Relaxed point defects in Na2Mg5Al4P8 (P1)

Each is one defect in a periodic cell, named by the atoms that it adds and removes. Nearby atoms may have rearranged, and its site needn't be the most stable one. Unless it was free, the lattice is the bulk crystal's, which may come from another functional.

One interstitial Al atom (Al13Mg15Na6P24, charge +3), relaxed in r2SCAN:
58
Lattice="-7.0835 -0.0174 6.7991 0.009 -8.2673 6.8541 6.9833 8.1314 6.7253" pbc="T T T"
P 0.428 0.866 1.869
Al -0.578 -1.141 2.52
Al 0.571 0.987 4.27
Mg -2.992 -1.069 4.415
Mg 0.588 -3.148 4.478
P -0.569 -0.99 4.946
P 2.873 1.037 4.875
P -0.672 -5.325 5.064
Na -1.819 0.928 6.74
Na 1.7 2.924 6.74
Mg -1.948 -3.206 6.809
Mg 5.425 4.952 6.855
P 4.111 6.813 8.34
P -3.036 -5.116 8.53
P -2.816 -1.319 8.507
P 4.016 2.946 8.536
P -3.085 3.084 8.492
P 0.678 5.14 8.462
P 0.618 -3.113 8.629
P 0.367 0.86 8.661
Mg 2.823 0.689 8.95
Mg -4.198 0.777 9.014
Mg -0.633 -5.236 9.187
Al 2.932 -3.177 9.198
Mg -0.663 3.088 9.158
Al 2.968 4.931 9.241
Al -4.14 -3.142 9.269
Al -0.577 -1.179 9.255
Al -3.085 2.932 10.946
Al -2.992 -5.242 10.992
Al 0.493 0.974 11.032
Al 4.052 2.77 10.987
Al 0.559 -3.254 11.062
Mg 4.079 -1.166 11.097
Mg -2.973 -1.115 11.202
Mg 0.639 5.029 11.232
P -4.138 -7.175 11.741
P -4.036 -3.301 11.749
P 2.868 -3.305 11.685
P 2.761 0.879 11.73
P 3.07 4.793 11.693
P -0.685 -5.168 11.837
P -0.444 -1.184 11.8
P -0.803 2.969 11.779
Mg -2.011 -3.333 13.55
Na 5.229 0.79 13.536
Na -1.865 0.887 13.549
Na 1.643 2.901 13.54
Na -5.373 -5.314 13.595
Mg 1.616 -1.153 13.654
P -2.835 -1.397 15.218
P 0.533 5.045 15.324
P 0.448 0.672 15.389
Mg 2.911 0.77 15.898
Mg -0.624 2.908 16.004
Al -0.626 -1.304 16.137
Al 0.54 0.836 17.901
P -0.598 -1.155 18.55

P in place of one Na atom (Al12Mg15Na5P25, charge +2), loosely relaxed in r2SCAN:
57
Lattice="-7.0835 -0.0174 6.7991 0.009 -8.2673 6.8541 6.9833 8.1314 6.7253" pbc="T T T"
P 0.681 0.957 1.86
Al -0.51 -0.941 2.486
Al 0.929 1.038 4.189
Mg -2.917 -0.972 4.537
Mg 0.628 -3.036 4.666
P -0.435 -0.733 5.117
P -0.807 -5.139 5.197
P 2.935 1.128 5.267
P -1.087 0.921 6.554
Mg 5.051 5.142 6.744
Na 1.727 3.205 6.795
Mg -2.027 -3.438 6.947
Mg -3.903 0.739 7.668
P 0.291 0.854 8.292
P -2.813 -1.409 8.418
P -3.083 3.078 8.545
P 4.018 3.182 8.479
P 4.206 6.988 8.547
Mg 2.827 0.833 8.644
P 0.612 5.212 8.585
P -3.068 -5.202 8.745
P 0.595 -3.146 8.798
P -6.412 -2.937 8.838
Mg -0.639 3.105 9.209
Al 2.936 -3.188 9.331
Al -0.615 -1.189 9.283
Al 2.906 5.123 9.272
Mg -0.609 -5.278 9.358
Al -4.102 -3.143 9.397
Al 3.964 2.981 10.906
Al -3.067 2.883 10.993
Mg 3.98 -1.056 11.1
Mg -3.078 -0.904 11.072
Al -3.071 -5.298 11.193
Al 0.427 1.051 11.281
Mg 0.562 5.119 11.25
Mg 0.647 -3.062 11.415
P 2.716 1.061 11.39
P -0.628 -0.948 11.68
P 3.089 -3.305 11.782
P -3.957 -3.226 11.84
P -0.772 3.002 11.808
P 3.01 4.942 11.757
P -4.299 -7.17 11.933
P -0.754 -5.451 12.088
Na -1.738 0.905 13.617
Na 5.099 0.871 13.594
Na 1.644 2.948 13.6
Na -5.476 -5.053 13.691
Mg -2.045 -3.272 13.743
P -2.891 -1.358 15.267
P 0.305 0.872 15.612
Mg 2.732 0.699 15.956
Mg -0.688 3.109 16.095
Al -0.672 -1.199 16.177
Al 0.366 0.956 18.016
P -0.706 -1.067 18.637

P in place of one Na atom (Al12Mg15Na5P25, charge -2), loosely relaxed in r2SCAN:
57
Lattice="-7.0835 -0.0174 6.7991 0.009 -8.2673 6.8541 6.9833 8.1314 6.7253" pbc="T T T"
P 0.431 0.843 2.014
Al -0.487 -1.201 2.635
Al 0.647 0.999 4.346
Mg -2.901 -1.032 4.451
Mg 0.692 -3.222 4.888
P -0.483 -1.002 5.012
P 2.834 1.106 5.187
Mg -1.97 -3.159 6.835
Na -1.578 0.949 6.76
Na 1.645 3.021 6.843
Mg 5.253 4.955 6.798
P 0.289 -4.081 7.178
Mg -4.473 1.036 7.688
P -2.867 -1.212 8.375
P 4.021 3.038 8.479
P 4.24 6.852 8.483
P -3.11 3.091 8.568
P 0.668 5.117 8.603
P -3.058 -5.16 8.665
P 0.395 0.964 8.723
P 0.821 -2.837 8.937
Mg 2.85 0.727 8.948
Mg -0.535 -5.129 9.235
Al -4.111 -3.103 9.247
Al 2.964 5.013 9.235
Al -0.632 -1.054 9.344
Mg -0.695 3.122 9.263
Al 3.077 -3.138 9.422
Al 4.053 2.81 10.897
Mg -3.1 -0.859 10.99
Al -3.085 2.855 11.027
Al -2.983 -5.227 11.072
Al 0.507 0.994 11.124
Mg 4.153 -1.086 11.237
Mg 0.633 5.014 11.272
Mg 0.652 -3.094 11.47
P -3.902 -3.165 11.653
P 2.818 0.969 11.657
P 6.253 2.728 11.654
P 3.093 4.828 11.702
P -0.659 -0.967 11.76
P -4.165 -7.156 11.873
P -0.719 -5.228 11.909
P 3.173 -3.309 11.874
P -0.772 2.958 11.864
Mg -2.072 -3.226 13.544
Na -1.812 0.856 13.596
Na 5.351 0.925 13.627
Na 1.695 2.868 13.577
P -2.747 -1.359 15.332
P 0.579 5.055 15.296
P 0.474 0.756 15.438
Mg 2.893 0.69 15.846
Mg -0.603 2.973 15.992
Al -0.519 -1.246 16.153
Al 0.517 0.899 17.861
P -0.506 -1.111 18.596

P in place of one Na atom (Al12Mg15Na5P25, charge -4), loosely relaxed in r2SCAN:
57
Lattice="-7.0835 -0.0174 6.7991 0.009 -8.2673 6.8541 6.9833 8.1314 6.7253" pbc="T T T"
P 0.327 0.592 2.351
Al -0.441 -1.489 2.835
Mg -2.807 -1.055 4.399
Al 0.614 0.846 4.592
P -0.43 -1.302 5.248
P 2.878 1.108 5.256
Mg 0.943 -3.486 5.95
Mg -2.071 -3.183 6.658
Na -1.751 1.047 6.722
Mg 5.285 5.131 6.746
Na 1.618 3.182 6.758
Mg -4.532 0.929 8.063
P -2.925 -1.21 8.372
P 3.929 3.131 8.397
P -2.905 -5.072 8.541
P 4.28 6.82 8.484
P 0.707 -2.863 8.621
P 0.323 0.993 8.635
P -3.081 3.097 8.608
P 0.549 5.258 8.57
Mg 2.807 0.812 8.795
Mg -0.285 -5.236 8.931
Al -4.151 -3.127 9.22
Al 2.848 5.102 9.173
Al 3.002 -3.127 9.278
Al -0.665 -1.059 9.25
Mg -0.697 3.193 9.263
Al 3.839 2.98 10.814
Al -2.822 -5.23 10.981
Mg -3.122 -0.892 11.016
Al 0.455 1.027 11.033
Al -3.094 2.9 11.021
Mg 4.073 -1.019 11.147
Mg 0.632 -3.068 11.202
Mg 0.485 5.143 11.283
P -3.896 -3.213 11.628
P 2.734 1.041 11.556
P 2.883 4.967 11.645
P -3.89 -7.182 11.665
P -0.66 -0.964 11.685
P 5.92 3.093 11.725
P 3.097 -3.247 11.75
P -0.79 2.984 11.845
P -0.613 -5.183 11.861
Mg -1.885 -3.174 13.464
P -5.952 -5.814 13.643
Na -1.693 0.918 13.642
Na 5.399 0.938 13.641
Na 1.653 2.819 13.597
P 0.593 5.027 15.092
P -2.79 -1.302 15.263
P 0.456 0.959 15.737
Mg 2.958 0.733 15.884
Mg -0.692 3.167 16.115
Al -0.571 -1.067 16.225
Al 0.589 1.242 18.352
P -0.621 -0.98 18.627

P in place of one Na atom (Al12Mg15Na5P25, charge +1, atomic moments summing to 0.4 μB), relaxed in r2SCAN:
57
Lattice="-7.0835 -0.0174 6.7991 0.009 -8.2673 6.8541 6.9833 8.1314 6.7253" pbc="T T T"
P 0.685 0.941 1.858
Al -0.493 -0.984 2.499
Al 0.868 1.043 4.207
Mg -2.9 -0.957 4.542
Mg 0.611 -3.039 4.597
P -0.445 -0.781 5.069
P -0.795 -5.146 5.18
P 2.908 1.138 5.246
P -0.959 0.94 6.602
Mg 5.051 5.114 6.734
Na 1.691 3.169 6.807
Mg -1.994 -3.405 6.941
Mg -3.85 0.765 7.657
P -2.821 -1.407 8.429
P 0.314 0.872 8.508
P -3.089 3.114 8.536
P 4.002 3.17 8.497
P 4.214 6.974 8.528
P 0.621 5.212 8.6
P -3.058 -5.197 8.717
P 0.597 -3.12 8.751
P -6.408 -2.983 8.751
Mg 2.833 0.84 8.757
Mg -0.67 3.141 9.228
Mg -0.592 -5.264 9.35
Al 2.923 -3.169 9.331
Al -0.635 -1.204 9.329
Al 2.915 5.128 9.283
Al -4.115 -3.153 9.365
Al 3.959 2.967 10.93
Al -3.081 2.895 10.992
Mg 3.981 -1.05 11.134
Mg -3.096 -0.909 11.082
Al 0.413 1.023 11.142
Al -3.05 -5.278 11.167
Mg 0.565 5.104 11.269
Mg 0.601 -3.106 11.39
P 2.726 1.063 11.499
P -0.646 -0.978 11.728
P 3.062 -3.298 11.785
P -3.991 -3.228 11.818
P -0.79 2.994 11.814
P 3.02 4.949 11.76
P -4.289 -7.155 11.915
P -0.763 -5.371 12.024
Na -1.747 0.904 13.603
Na 5.135 0.872 13.614
Na 1.626 2.914 13.585
Na -5.473 -5.048 13.675
Mg -2.049 -3.224 13.687
P -2.89 -1.342 15.29
P 0.31 0.861 15.606
Mg 2.747 0.699 15.937
Mg -0.696 3.091 16.081
Al -0.666 -1.205 16.187
Al 0.377 0.956 18.007
P -0.693 -1.069 18.64

P in place of one Na atom (Al12Mg15Na5P25, charge -1, atomic moments summing to 0.4 μB), loosely relaxed in r2SCAN:
57
Lattice="-7.0835 -0.0174 6.7991 0.009 -8.2673 6.8541 6.9833 8.1314 6.7253" pbc="T T T"
P 0.443 0.877 1.972
Al -0.508 -1.161 2.605
Al 0.664 1.007 4.321
Mg -2.904 -1.029 4.431
Mg 0.655 -3.225 4.667
P -0.48 -0.99 4.993
P 2.834 1.099 5.186
Na -1.549 0.96 6.742
Mg -2 -3.147 6.804
Na 1.653 3 6.848
Mg 5.246 4.948 6.797
P 0.349 -3.934 7.18
Mg -4.422 0.96 7.699
P -2.872 -1.228 8.393
P 4.012 3.034 8.482
P 4.229 6.858 8.462
P -3.097 3.063 8.553
P 0.661 5.115 8.583
P -3.037 -5.151 8.653
P 0.4 0.929 8.737
P 0.844 -2.806 8.917
Mg 2.857 0.729 8.97
Al 2.957 5.017 9.224
Mg -0.55 -5.131 9.256
Al -4.104 -3.112 9.269
Mg -0.684 3.106 9.262
Al 3.123 -3.174 9.435
Al -0.675 -1.047 9.38
Al 4.04 2.821 10.908
Mg -3.123 -0.887 11.031
Al -3.073 2.832 11.02
Al -2.979 -5.227 11.079
Al 0.513 0.993 11.14
Mg 4.154 -1.091 11.241
Mg 0.623 5.014 11.252
Mg 0.687 -3.054 11.555
P -3.934 -3.19 11.684
P 2.824 0.969 11.674
P 6.246 2.746 11.695
P 3.077 4.84 11.697
P -0.667 -0.972 11.778
P -4.151 -7.157 11.873
P -0.693 -5.201 11.877
P 3.183 -3.326 11.869
P -0.768 2.955 11.865
Mg -2.066 -3.219 13.555
Na -1.817 0.861 13.6
Na 5.304 0.881 13.609
Na 1.686 2.879 13.583
P -2.761 -1.364 15.339
P 0.57 5.048 15.365
P 0.466 0.757 15.461
Mg 2.889 0.694 15.844
Mg -0.636 2.942 15.996
Al -0.525 -1.25 16.159
Al 0.523 0.903 17.887
P -0.505 -1.111 18.602

P in place of one Mg atom (Al12Mg14Na6P25, charge +3), relaxed in r2SCAN:
57
Lattice="-7.0835 -0.0174 6.7991 0.009 -8.2673 6.8541 6.9833 8.1314 6.7253" pbc="T T T"
P 0.439 0.985 1.914
Al -0.571 -1.085 2.541
Al 0.506 1.072 4.319
Mg -2.972 -0.986 4.406
Mg 0.64 -3.067 4.462
P 2.824 1.04 4.931
P -0.543 -0.952 4.967
P -0.691 -5.175 5.08
Na -1.848 0.941 6.706
Na 1.659 3.004 6.734
Mg -1.834 -3.171 6.756
Mg 5.132 5.25 6.816
P 4.037 3.08 8.441
P -2.802 -1.3 8.455
P 4.098 6.911 8.455
P -3.002 -5.101 8.565
P 0.737 -2.971 8.636
P -2.762 3.1 8.631
P 0.445 4.924 8.624
P 0.267 1.197 8.745
Mg 2.86 0.875 9.014
Mg -4.197 0.75 9.057
Mg -0.589 -5.061 9.29
Al -4.113 -3.133 9.25
Al 2.939 4.992 9.268
Al 3.035 -3.109 9.357
Al -0.65 -1.16 9.387
P -0.644 3.117 9.366
Al 4.078 2.907 10.93
Al -2.999 -5.266 11.021
Al -3.126 2.907 11.09
Mg -3.024 -1.072 11.188
Mg 4.028 -1.064 11.224
Al 0.576 0.925 11.186
Mg 0.649 -3.137 11.299
Mg 0.661 5.197 11.506
P -0.728 2.975 11.574
P -4.003 -3.278 11.748
P 2.84 1.042 11.656
P 3.071 4.879 11.7
P -4.201 -7.141 11.782
P 3.097 -3.308 11.818
P -0.571 -1.011 11.793
P -0.753 -5.195 11.909
Mg -1.901 -3.129 13.457
Na -5.384 -5.212 13.596
Na -1.867 0.847 13.591
Na 5.203 0.932 13.6
Na 1.747 2.922 13.571
P -2.878 -1.321 15.271
P 0.555 5.119 15.262
P 0.347 0.724 15.5
Mg 2.806 0.771 15.855
Mg -0.621 3.012 15.996
Al -0.715 -1.243 16.222
Al 0.484 0.945 17.923
P -0.646 -1.049 18.631

P in place of one Mg atom (Al12Mg14Na6P25, charge +1), loosely relaxed in r2SCAN:
57
Lattice="-7.0835 -0.0174 6.7991 0.009 -8.2673 6.8541 6.9833 8.1314 6.7253" pbc="T T T"
P 0.419 0.97 1.898
Al -0.578 -1.063 2.555
Al 0.561 1.071 4.298
Mg -2.983 -0.984 4.373
Mg 0.608 -3.034 4.51
P 2.868 1.064 4.891
P -0.559 -0.899 4.985
P -0.736 -5.116 5.152
Mg -2.177 -3.244 6.728
Na 1.7 3.059 6.714
Na -1.839 0.966 6.767
Mg 5.249 5.085 6.784
P 4.173 6.932 8.412
P -2.813 -1.312 8.483
P -3.04 3.087 8.517
P 4.01 3.1 8.488
P 0.58 5.166 8.522
P -3.059 -5.08 8.568
P 0.423 0.86 8.632
Mg -4.205 0.807 9.03
Mg 2.882 0.799 8.992
P 0.753 -3.053 9.157
Mg -0.614 3.053 9.203
Al 2.89 5.08 9.16
Mg -0.658 -5.14 9.285
Al -4.148 -3.107 9.316
Al -0.603 -1.106 9.329
Al 3.141 -3.156 9.394
Al 4.006 2.946 10.931
Al -3.051 -5.241 11.032
Al 0.579 0.97 11.042
Al -2.988 2.913 10.979
Mg -2.982 -1.082 11.211
Mg 4.118 -1.039 11.201
Mg 0.516 5.054 11.199
P 0.615 -3.119 11.425
P 2.961 4.922 11.643
P 2.849 1.047 11.661
P -4.196 -7.134 11.77
P -4.021 -3.257 11.803
P 3.239 -3.291 11.805
P -0.502 -1.078 11.767
P -0.76 2.895 11.812
P -0.779 -5.151 11.886
Na -1.801 0.912 13.598
Na 5.197 0.891 13.565
Na 1.601 2.922 13.558
Na -5.362 -5.243 13.664
Mg -1.878 -3.269 13.681
P -2.821 -1.331 15.274
P 0.551 5.146 15.349
P 0.349 0.869 15.529
Mg 2.799 0.757 15.828
Mg -0.67 3.076 16.05
Al -0.596 -1.187 16.153
Al 0.477 0.985 17.935
P -0.56 -1.047 18.602

P in place of one Mg atom (Al12Mg14Na6P25, charge +2, atomic moments summing to 0.4 μB), relaxed in r2SCAN:
57
Lattice="-7.0835 -0.0174 6.7991 0.009 -8.2673 6.8541 6.9833 8.1314 6.7253" pbc="T T T"
P 0.428 0.965 1.911
Al -0.573 -1.093 2.545
Al 0.513 1.067 4.317
Mg -2.971 -0.986 4.408
Mg 0.645 -3.069 4.47
P 2.826 1.056 4.926
P -0.545 -0.953 4.976
P -0.695 -5.168 5.093
Na -1.844 0.958 6.731
Mg -1.827 -3.148 6.771
Na 1.643 2.997 6.761
Mg 5.123 5.22 6.794
P -2.807 -1.283 8.47
P 4.021 3.079 8.464
P 4.118 6.914 8.455
P -3.005 -5.096 8.565
P 0.72 -2.988 8.632
P -2.861 3.117 8.613
P 0.504 4.996 8.636
P 0.303 1.065 8.75
Mg -4.198 0.797 9.049
Mg 2.85 0.839 9.016
Mg -0.582 -5.076 9.285
Al -4.11 -3.121 9.252
Al 3.003 -3.133 9.335
P -0.63 3.103 9.337
Al 2.927 5.013 9.265
Al -0.622 -1.145 9.38
Al 4.063 2.908 10.943
Al -2.994 -5.256 11.019
Al -3.12 2.926 11.054
Mg -3.014 -1.057 11.182
Mg 4.042 -1.077 11.202
Al 0.573 0.916 11.166
Mg 0.64 -3.136 11.294
Mg 0.647 5.171 11.442
P -0.732 2.965 11.591
P -3.995 -3.268 11.748
P 2.847 1.029 11.668
P 3.069 4.888 11.712
P -4.195 -7.135 11.774
P 3.083 -3.303 11.819
P -0.577 -1.019 11.81
P -0.75 -5.203 11.906
Mg -1.89 -3.144 13.5
Na -5.363 -5.208 13.611
Na -1.86 0.872 13.587
Na 5.204 0.922 13.597
Na 1.718 2.914 13.562
P -2.867 -1.329 15.281
P 0.557 5.115 15.278
P 0.347 0.761 15.509
Mg 2.807 0.772 15.85
Mg -0.638 3.025 16.006
Al -0.685 -1.234 16.207
Al 0.483 0.956 17.926
P -0.631 -1.048 18.625

P in place of one Al atom (Al11Mg15Na6P25, charge +2), loosely relaxed in r2SCAN:
57
Lattice="-7.0835 -0.0174 6.7991 0.009 -8.2673 6.8541 6.9833 8.1314 6.7253" pbc="T T T"
P 0.416 0.924 1.86
Al -0.561 -1.121 2.515
Al 0.538 1.045 4.267
Mg -2.941 -0.953 4.404
Mg 0.675 -3.067 4.467
P 2.846 1.044 4.851
P -0.534 -0.96 4.956
P -0.701 -5.141 5.103
Na 1.652 2.86 6.74
Mg -1.788 -3.053 6.775
Na -1.755 0.977 6.787
Mg 5.015 4.784 6.853
P 4.187 6.886 8.348
P -2.786 -1.284 8.46
P -3.03 3.109 8.514
P -3.004 -5.105 8.551
P 0.746 -2.99 8.632
P 3.888 3.094 8.568
P 0.5 5.335 8.635
P 0.424 0.941 8.758
Mg -4.205 0.809 8.982
Al -4.089 -3.119 9.241
Mg 2.867 0.781 9.151
Mg -0.552 -5.09 9.256
Mg -0.652 3.137 9.298
Al 2.889 5.144 9.286
Al 3.019 -3.189 9.365
Al -0.552 -1.125 9.362
Al -2.969 -5.244 10.991
Al -3.037 2.904 10.972
Al 4.002 2.95 11.025
Mg -2.97 -1.06 11.133
Al 0.503 1.008 11.17
Mg 0.627 -3.124 11.298
Mg 0.578 5.075 11.426
Mg 3.959 -1.097 11.479
P -4.183 -7.117 11.715
P -3.972 -3.265 11.74
P 3.037 4.963 11.726
P 3.068 -3.364 11.822
P -0.566 -1.006 11.807
P 2.817 1.066 11.771
P -0.725 -5.224 11.873
P -0.796 2.991 11.901
Mg -1.92 -3.274 13.501
Na -1.939 0.897 13.519
Na -5.321 -5.174 13.634
Na 5.213 0.982 13.598
Na 1.682 2.992 13.564
P -2.694 -1.338 15.345
P 0.564 5.066 15.303
P 0.268 0.693 15.516
Mg 2.827 0.719 15.79
Mg -0.744 3.033 16.033
P -0.643 -1.196 16.193
Al 0.518 1.059 17.939
P -0.595 -1.001 18.385

P in place of one Al atom (Al11Mg15Na6P25, charge +1, atomic moments summing to 0.4 μB), relaxed in r2SCAN:
57
Lattice="-7.0835 -0.0174 6.7991 0.009 -8.2673 6.8541 6.9833 8.1314 6.7253" pbc="T T T"
P 0.408 0.946 1.883
Al -0.567 -1.098 2.531
Al 0.534 1.056 4.292
Mg -2.96 -0.967 4.388
Mg 0.674 -3.047 4.478
P 2.843 1.05 4.874
P -0.547 -0.947 4.973
P -0.696 -5.133 5.108
Mg -1.796 -3.079 6.787
Na -1.775 0.974 6.793
Na 1.652 2.896 6.781
Mg 5.034 4.826 6.835
P 4.182 6.889 8.371
P -2.794 -1.277 8.475
P -3.045 3.098 8.525
P -3.008 -5.091 8.555
P 0.694 -3.022 8.628
P 3.94 3.087 8.554
P 0.527 5.223 8.623
P 0.43 0.908 8.754
Mg -4.215 0.811 9.003
Mg 2.879 0.772 9.126
Mg -0.58 -5.095 9.273
Al 2.979 -3.19 9.345
Al -4.093 -3.108 9.258
Mg -0.651 3.097 9.287
Al 2.88 5.107 9.263
Al -0.56 -1.139 9.367
Al -2.979 -5.244 11.003
Al -3.041 2.913 10.981
Al 4.019 2.947 11.01
Mg -2.969 -1.053 11.155
Al 0.517 1.002 11.164
Mg 0.62 -3.132 11.307
Mg 0.57 5.062 11.343
Mg 3.999 -1.105 11.364
P -4.18 -7.119 11.726
P 3.03 4.945 11.719
P 3.063 -3.353 11.817
P -3.969 -3.26 11.758
P -0.563 -1.008 11.811
P 2.832 1.056 11.751
P -0.733 -5.222 11.893
P -0.797 2.984 11.893
Na -5.34 -5.189 13.635
Mg -1.899 -3.257 13.56
Na -1.903 0.897 13.564
Na 5.227 0.947 13.575
Na 1.647 2.974 13.589
P 0.576 5.128 15.322
P -2.758 -1.372 15.36
P 0.318 0.816 15.492
Mg 2.817 0.749 15.785
Mg -0.692 3.074 16.027
P -0.626 -1.203 16.152
Al 0.522 1.066 17.886
P -0.576 -1.002 18.386

Na in place of one P atom (Al12Mg15Na7P23, charge +2), loosely relaxed in r2SCAN:
57
Lattice="-7.0835 -0.0174 6.7991 0.009 -8.2673 6.8541 6.9833 8.1314 6.7253" pbc="T T T"
P 0.393 1.12 1.918
Al -0.536 -0.999 2.488
Mg -2.959 -0.997 4.347
Al 0.506 1.143 4.295
Mg 0.55 -3.093 4.359
P -0.526 -0.911 4.938
P 2.839 0.982 4.872
P -0.718 -5.163 5.08
Mg -2.136 -3.3 6.716
Mg 5.278 5.104 6.711
Na 1.728 -1.106 6.775
Na -1.843 0.934 6.756
Na 1.73 2.687 6.838
P 4.202 6.909 8.377
P -2.72 -1.369 8.483
P 3.995 3.046 8.498
P 0.603 5.13 8.475
P -2.906 -5.065 8.61
P -3.183 3.074 8.583
P 0.407 0.75 8.7
Mg -4.242 0.738 9.001
Al -4.124 -3.134 9.244
Mg 2.885 0.811 9.173
Mg -0.683 3.03 9.177
Al 2.941 5.052 9.159
Mg -0.394 -4.721 9.446
Al -0.486 -1.318 9.445
Al 2.729 -3.216 9.487
Al 4.02 2.906 10.944
Al -3.045 2.888 11.038
Al -2.954 -5.246 11.051
Mg -2.93 -1.114 11.132
Al 0.53 0.978 11.135
Mg 0.564 5.061 11.189
Mg 4.021 -1.127 11.276
P 2.998 4.907 11.632
P -4.178 -7.145 11.705
P 2.828 1.032 11.749
P -4.083 -3.27 11.76
P -0.534 -1.027 11.799
P -0.767 2.957 11.782
P 3.063 -3.376 11.887
P -0.715 -5.109 11.977
Mg 0.733 -2.937 12.679
Na -5.396 -5.351 13.58
Na -1.869 0.885 13.573
Na 5.246 0.927 13.573
Na 1.646 2.954 13.554
Mg -2.298 -3.403 13.699
P -3.006 -1.422 15.343
P 0.563 5.161 15.274
P 0.349 0.803 15.465
Mg 2.839 0.759 15.779
Mg -0.671 3.03 15.96
Al -0.675 -1.235 16.107
Al 0.482 0.937 17.865
P -0.611 -1.084 18.527

Na in place of one P atom (Al12Mg15Na7P23, charge +4), loosely relaxed in r2SCAN:
57
Lattice="-7.0835 -0.0174 6.7991 0.009 -8.2673 6.8541 6.9833 8.1314 6.7253" pbc="T T T"
P 0.624 1.023 1.992
Al -0.516 -0.962 2.617
Mg -2.905 -0.95 4.32
Mg 0.724 -2.982 4.497
Al 0.661 1.092 4.463
P -0.71 -5.06 4.994
P -0.512 -0.908 5.015
P 2.825 1.007 5.47
Al 4.073 2.944 5.55
Mg -1.78 -3.011 6.682
Na -1.784 0.909 6.718
Na 1.339 3.087 6.945
Mg 5.537 5.35 6.874
Mg -5.243 -0.644 7.139
P 4.018 3.224 8.242
P -2.911 -1.261 8.432
P 4.234 7.022 8.388
P 0.619 -2.998 8.541
P -6.325 -2.844 8.551
P 0.551 5.227 8.6
P -3.015 -5.139 8.662
Mg 2.782 0.833 8.679
P 0.2 1.03 8.748
Al 2.93 5.161 9.115
Mg -0.592 -5.113 9.303
Al -4.022 -3.14 9.333
Al 2.805 -2.809 9.274
Al -0.666 -1.092 9.265
Na -3.79 1.441 9.453
Mg -0.627 3.221 9.515
Al 4.043 2.953 10.84
Al -2.974 -5.274 11.111
Al 0.539 1.011 11.127
Mg 0.644 -3.148 11.223
Mg -3.082 -0.966 11.194
Mg 4.129 -1.048 11.305
Mg 0.659 5.129 11.286
P 3.139 -3.383 11.518
P 2.866 1.064 11.466
P 3.098 4.956 11.603
P -0.581 -1.012 11.681
P -3.928 -3.252 11.811
P -4.224 -7.174 11.917
P -0.727 -5.202 11.924
P -0.68 3.023 12.025
Mg -1.596 -2.803 13.346
Na 1.821 2.926 13.51
Na -5.467 -5.137 13.589
Na 5.207 1.052 13.581
Na -1.566 0.686 13.663
P -2.747 -1.33 15.298
P 0.387 0.885 15.57
Mg 2.82 0.771 15.841
Mg -0.627 3.152 15.891
Al -0.544 -1.141 16.258
Al 0.475 1.083 17.926
P -0.484 -0.994 18.751

Na in place of one P atom (Al12Mg15Na7P23, charge -2), loosely relaxed in r2SCAN:
57
Lattice="-7.0835 -0.0174 6.7991 0.009 -8.2673 6.8541 6.9833 8.1314 6.7253" pbc="T T T"
Al 0.014 -0.64 2.075
Mg 0.422 -2.82 4.293
Mg -2.565 -0.957 4.315
Al 0.426 0.387 4.392
P 2.715 1.089 4.932
P -0.664 -5.167 4.99
P -0.61 -1.155 5.797
Na -5.112 -1.09 6.581
Na 1.564 2.941 6.765
Mg 5.313 5.022 6.798
Na -1.994 1.038 6.909
Mg -1.605 -3.088 7.104
P 4.486 7.027 8.421
P 3.989 3.121 8.506
P 0.697 5.177 8.516
P -2.973 -1.229 8.579
P -3.258 3.112 8.591
P -2.859 -5.086 8.695
P 0.338 0.911 8.742
P 0.517 -3.163 8.898
Mg 2.803 0.828 9.049
Mg -4.756 0.878 9.122
Mg -0.756 3.141 9.118
Al 3.013 5.182 9.206
Al -4.153 -3.157 9.272
Al 2.844 -3.126 9.398
Al -0.671 -1.131 9.386
Mg -0.428 -5.479 9.749
Al -3.165 2.954 10.999
Al 4.043 2.963 10.96
Mg -3.137 -0.99 11.148
Al 0.446 1.064 11.119
Mg 0.605 5.023 11.093
Al -3.003 -5.144 11.159
Mg 4.074 -1.066 11.242
Mg 0.503 -3.057 11.537
P 3.072 4.995 11.641
P -4.15 -7.168 11.703
P -4.231 -3.21 11.706
P 2.809 1.079 11.677
P 3.037 -3.261 11.848
P -0.686 -0.899 11.794
P -0.852 3.048 11.791
P -0.956 -4.947 12.318
Mg -2.234 -3.124 13.518
Na 5.31 1.026 13.535
Na -5.479 -5.053 13.581
Na -1.908 0.954 13.552
Na 1.743 2.948 13.558
P 0.554 5.029 15.166
P -2.889 -1.327 15.344
P 0.437 0.807 15.41
Mg 2.934 0.756 15.812
Mg -0.645 2.993 15.942
Al -0.575 -1.22 16.064
Al 0.516 0.974 17.811
P -0.548 -1.061 18.504

Na in place of one P atom (Al12Mg15Na7P23, charge -4), loosely relaxed in r2SCAN:
57
Lattice="-7.0835 -0.0174 6.7991 0.009 -8.2673 6.8541 6.9833 8.1314 6.7253" pbc="T T T"
Al 0.073 0.312 1.985
Mg -2.369 -0.868 3.919
Mg 0.473 -2.739 4.187
Al 0.529 0.568 4.415
P -0.692 -5.1 5.013
P 2.84 1.072 5.187
P -0.595 -1.096 5.659
Na -5.148 -1.056 6.718
Na 1.543 2.971 6.818
Na -2.008 0.981 6.877
Mg 5.377 5.201 7.033
Mg -1.49 -3.041 7.097
P 3.928 6.911 8.2
P 3.941 3.131 8.526
P -2.913 -1.218 8.645
P 0.419 5.109 8.56
P -2.897 -5.042 8.659
P -3.176 3.087 8.663
P 0.351 0.897 8.767
P 0.547 -3.128 8.865
Mg 2.825 0.844 9.052
Al 2.765 5.164 9.123
Al -4.172 -3.144 9.28
Mg -4.511 0.969 9.313
Mg -0.773 3.055 9.273
Al 2.856 -3.177 9.433
Al -0.64 -1.14 9.414
Mg -0.409 -5.432 9.606
Al 4.003 3.046 10.955
Al -3.008 -5.173 11.104
Al -3.11 2.933 11.14
Mg -3.091 -1.038 11.245
Al 0.472 1.044 11.158
Mg 0.539 5.04 11.166
Mg 4.017 -1.08 11.342
Mg 0.503 -3.132 11.473
P 3.022 5.084 11.549
P -4.153 -7.181 11.653
P 2.813 1.114 11.69
P -4.188 -3.245 11.755
P -0.623 -0.946 11.835
P 3.007 -3.296 11.861
P -0.806 3.01 11.898
P -0.911 -5.079 12.211
Na 5.17 1.04 13.528
Na 1.759 3.015 13.55
Na -1.878 0.93 13.634
Na -5.481 -5.207 13.667
Mg -2.028 -3.23 13.655
P 0.586 4.98 15.17
P -2.943 -1.353 15.393
P 0.327 0.792 15.475
Mg 2.836 0.781 15.774
Mg -0.664 3.015 15.967
Al -0.677 -1.222 16.155
Al 0.483 1.003 17.865
P -0.592 -1.036 18.571
